Relaxed structures: R-3m PtCoO2(0001) on R-3m NaTlO2(10-14)

10 cells of PtCoO2(0001) on 3 of NaTlO2(10-14), with [41-50] along [3-2-1-1]; the film is strained by +0.8% and −3.1% in the plane and +0.6% along its normal. The learned potential PET-MAD placed the film on the substrate, for up to three pairs of terminations. DFT then relaxed up to 6 Å on each side of the interface, with the rest of the substrate held and the rest of the film rigid, and the same atoms of each slab alone.

The interface (20 Co, 30 Na, 100 O, 20 Pt and 30 Tl atoms), relaxed in r2SCAN+rVV10:
200
Lattice="3.3565 6.6583 0 -6.7131 6.6583 0 0 0 48" pbc="T T F"
Na -1.676 4.779 7.2
Na 1.681 4.779 7.2
O -3.349 6.567 7.17
O 0.007 6.567 7.17
Na -1.676 11.437 7.2
O -3.349 13.225 7.17
O -0.007 2.926 7.287
Tl -5.031 8.011 7.282
Tl -1.675 8.011 7.282
Tl 1.682 8.011 7.282
O -3.363 9.585 7.287
O -0.007 9.585 7.287
Tl 0 3.103 9.612
Na -3.357 6.441 9.629
Na -0.001 6.44 9.629
O -5.035 8.204 9.59
O -1.679 8.204 9.59
O 1.678 8.204 9.59
Tl -3.357 9.761 9.612
Tl 0 9.761 9.612
Na -3.357 13.099 9.629
O -1.679 4.68 9.664
O 1.678 4.68 9.664
O -1.679 11.338 9.664
O 0 3.227 11.913
O -3.357 9.886 11.913
O 0 9.886 11.913
Tl -1.678 4.801 11.978
Tl 1.678 4.801 11.978
O -3.357 6.375 12.043
O 0 6.375 12.043
Na -5.035 8.13 11.978
Na -1.678 8.13 11.978
Na 1.678 8.13 11.978
Tl -1.678 11.46 11.978
O -3.357 13.034 12.043
Na 0 3.164 14.341
O -1.678 4.919 14.277
O 1.678 4.919 14.277
Tl -3.357 6.493 14.341
Tl 0 6.493 14.341
Na -3.357 9.823 14.341
Na 0 9.823 14.341
O -1.678 11.578 14.277
Tl -3.357 13.152 14.341
O -5.035 8.068 14.406
O -1.678 8.068 14.406
O 1.678 8.068 14.406
O -3.357 6.612 16.64
O 0 6.612 16.64
O -3.357 13.27 16.64
Na -1.678 4.856 16.705
Na 1.678 4.856 16.705
Tl -5.035 8.185 16.705
Tl -1.678 8.185 16.705
Tl 1.678 8.185 16.705
Na -1.678 11.515 16.705
O 0 3.101 16.77
O -3.357 9.759 16.77
O 0 9.759 16.77
O -5.035 8.303 19.004
O -1.678 8.303 19.004
O 1.678 8.303 19.004
Tl 0 3.219 19.069
O -1.678 4.793 19.133
O 1.678 4.793 19.133
Na -3.357 6.548 19.069
Na 0 6.548 19.069
Tl -3.357 9.878 19.069
Tl 0 9.878 19.069
O -1.678 11.452 19.133
Na -3.357 13.207 19.069
O -3.357 3.337 21.367
O 0 3.337 21.367
Tl -1.678 4.911 21.432
Tl 1.678 4.911 21.432
Na -5.035 8.241 21.432
Na -1.678 8.241 21.432
Na 1.678 8.24 21.432
O -3.357 9.996 21.367
Tl -1.678 11.57 21.432
O -3.357 6.485 21.497
O 0 6.485 21.497
O -3.357 13.144 21.497
O -5.035 5.029 23.731
O -1.678 5.029 23.731
O 1.678 5.029 23.731
Na 0 3.274 23.796
Tl -3.356 6.603 23.796
Tl 0 6.603 23.796
Na -3.357 9.932 23.796
Na 0 9.932 23.796
Tl -3.357 13.262 23.796
O -5.035 8.177 23.861
O -1.678 8.177 23.861
O 1.678 8.177 23.861
O -0.012 0.064 26.137
Na 1.7 4.974 26.055
O -3.368 6.725 26.101
O 0.007 6.735 26.137
Tl -1.69 8.275 26.139
Tl -1.648 1.641 26.205
Na -1.703 4.938 26.177
Tl -5.036 8.271 26.189
Na -1.673 11.628 26.219
O 0.054 3.225 26.307
O 0.003 9.833 26.343
O -3.348 9.863 26.354
Na -3.443 6.549 28.427
Na -0.343 6.656 28.367
Tl 0.222 3.589 28.533
Na -6.638 6.754 28.452
Tl 0.006 9.928 28.581
Tl -3.3 9.957 28.564
O -1.303 2.009 28.815
O -1.792 4.975 28.818
O -4.992 5.128 28.834
O -1.973 8.068 28.833
O -5.013 8.22 28.758
O 1.506 6.153 29.388
Pt -4.737 5.331 30.848
Pt -5.08 8.106 30.835
Pt -1.188 2.064 30.902
Pt -1.846 4.898 30.875
Pt -2.268 7.652 30.85
Pt 0.732 3.993 31.014
Pt 2.709 6.049 31.018
Pt 0.324 6.696 31.006
Pt -0.35 9.545 31.043
Pt -3.291 10.105 31.062
O -1.841 4.813 32.939
O -4.533 5.448 32.93
O -2.48 7.469 32.925
O -5.169 8.119 32.921
O -1.155 2.124 32.956
O 0.86 4.123 33.049
O 2.926 6.109 33.024
O 0.149 6.81 33.022
O -0.489 9.446 33.074
O -3.17 10.114 33.088
Co -0.004 1.013 33.947
Co -4.046 6.999 33.913
Co -0.702 3.679 33.958
Co -3.382 4.347 33.962
Co 1.325 5.676 33.986
Co -1.38 6.341 33.956
Co 0.654 8.335 33.991
Co -2.033 8.985 34.001
Co -4.722 9.656 33.993
Co -2.688 11.662 33.999
O 0.426 2.552 34.945
O -2.242 3.232 34.95
O -0.241 5.221 34.95
O -2.926 5.893 34.933
O -5.576 6.565 34.941
O -3.592 8.517 34.95
O 1.81 7.217 34.951
O -0.895 7.865 34.964
O -1.557 10.537 34.97
O -4.258 11.21 34.97
Pt 0.444 2.557 36.957
Pt -2.241 3.223 36.957
Pt -0.227 5.221 36.957
Pt -2.913 5.887 36.957
Pt -5.598 6.552 36.957
Pt 1.787 7.218 36.957
Pt -0.899 7.884 36.957
Pt -3.584 8.55 36.957
Pt -1.57 10.547 36.957
Pt -4.255 11.213 36.957
O 0.446 2.564 38.926
O -2.24 3.23 38.926
O -0.226 5.227 38.926
O -2.911 5.893 38.926
O -5.596 6.559 38.926
O 1.788 7.225 38.926
O -0.897 7.891 38.926
O -3.582 8.556 38.926
O -1.568 10.554 38.926
O -4.254 11.22 38.926
Co -1.105 2.108 39.94
Co 0.909 4.105 39.94
Co -1.776 4.771 39.94
Co -4.461 5.437 39.94
Co 2.923 6.103 39.94
Co 0.238 6.769 39.94
Co -2.447 7.435 39.94
Co -5.132 8.101 39.94
Co -0.433 9.432 39.94
Co -3.118 10.098 39.94
O 0.025 0.991 40.825
O -0.647 3.654 40.825
O -3.332 4.32 40.825
O 1.367 5.652 40.825
O -1.318 6.318 40.825
O -4.003 6.984 40.825
O 0.696 8.315 40.825
O -1.989 8.981 40.825
O -4.674 9.647 40.825
O -2.66 11.644 40.825

The strained slab of R-3m PtCoO2(0001) alone (20 Co, 40 O and 20 Pt atoms), relaxed in r2SCAN+rVV10:
80
Lattice="3.3565 6.6583 0 -6.7131 6.6583 0 0 0 23.04" pbc="T T F"
Pt -1.133 2.109 6.595
Pt 0.881 4.106 6.595
Pt -1.804 4.772 6.595
Pt -4.489 5.438 6.595
Pt 2.895 6.104 6.595
Pt 0.21 6.77 6.595
Pt -2.475 7.435 6.595
Pt -5.161 8.101 6.595
Pt -0.461 9.433 6.595
Pt -3.147 10.099 6.595
O -1.149 2.123 8.641
O 0.865 4.121 8.641
O -1.82 4.787 8.641
O -4.505 5.452 8.641
O 2.879 6.118 8.64
O 0.194 6.784 8.641
O -2.491 7.45 8.641
O -5.177 8.116 8.641
O -0.478 9.447 8.641
O -3.163 10.113 8.641
Co -0.014 1.003 9.619
Co -0.685 3.666 9.619
Co -3.37 4.332 9.619
Co 1.329 5.664 9.619
Co -1.357 6.33 9.619
Co -4.042 6.995 9.619
Co 0.658 8.327 9.619
Co -2.028 8.993 9.619
Co -4.713 9.659 9.619
Co -2.699 11.656 9.619
O 0.45 2.547 10.606
O -2.235 3.212 10.606
O -0.221 5.21 10.606
O -2.907 5.876 10.606
O -5.592 6.542 10.606
O 1.792 7.207 10.606
O -0.893 7.873 10.606
O -3.578 8.539 10.606
O -1.564 10.537 10.606
O -4.249 11.202 10.606
Pt 0.448 2.551 12.614
Pt -2.237 3.217 12.614
Pt -0.223 5.214 12.614
Pt -2.908 5.88 12.614
Pt -5.594 6.546 12.614
Pt 1.791 7.212 12.614
Pt -0.894 7.877 12.614
Pt -3.58 8.543 12.614
Pt -1.566 10.541 12.614
Pt -4.251 11.207 12.614
O 0.45 2.557 14.583
O -2.235 3.223 14.583
O -0.221 5.221 14.583
O -2.907 5.886 14.583
O -5.592 6.552 14.583
O 1.792 7.218 14.583
O -0.893 7.884 14.583
O -3.578 8.55 14.583
O -1.564 10.547 14.583
O -4.249 11.213 14.583
Co -1.1 2.101 15.597
Co 0.914 4.099 15.597
Co -1.772 4.765 15.597
Co -4.457 5.431 15.597
Co 2.928 6.096 15.597
Co 0.242 6.762 15.597
Co -2.443 7.428 15.597
Co -5.128 8.094 15.597
Co -0.429 9.426 15.597
Co -3.114 10.091 15.597
O 0.029 0.984 16.482
O -0.642 3.648 16.482
O -3.328 4.314 16.482
O 1.372 5.645 16.482
O -1.314 6.311 16.482
O -3.999 6.977 16.482
O 0.7 8.309 16.482
O -1.985 8.974 16.482
O -4.67 9.64 16.482
O -2.656 11.638 16.482
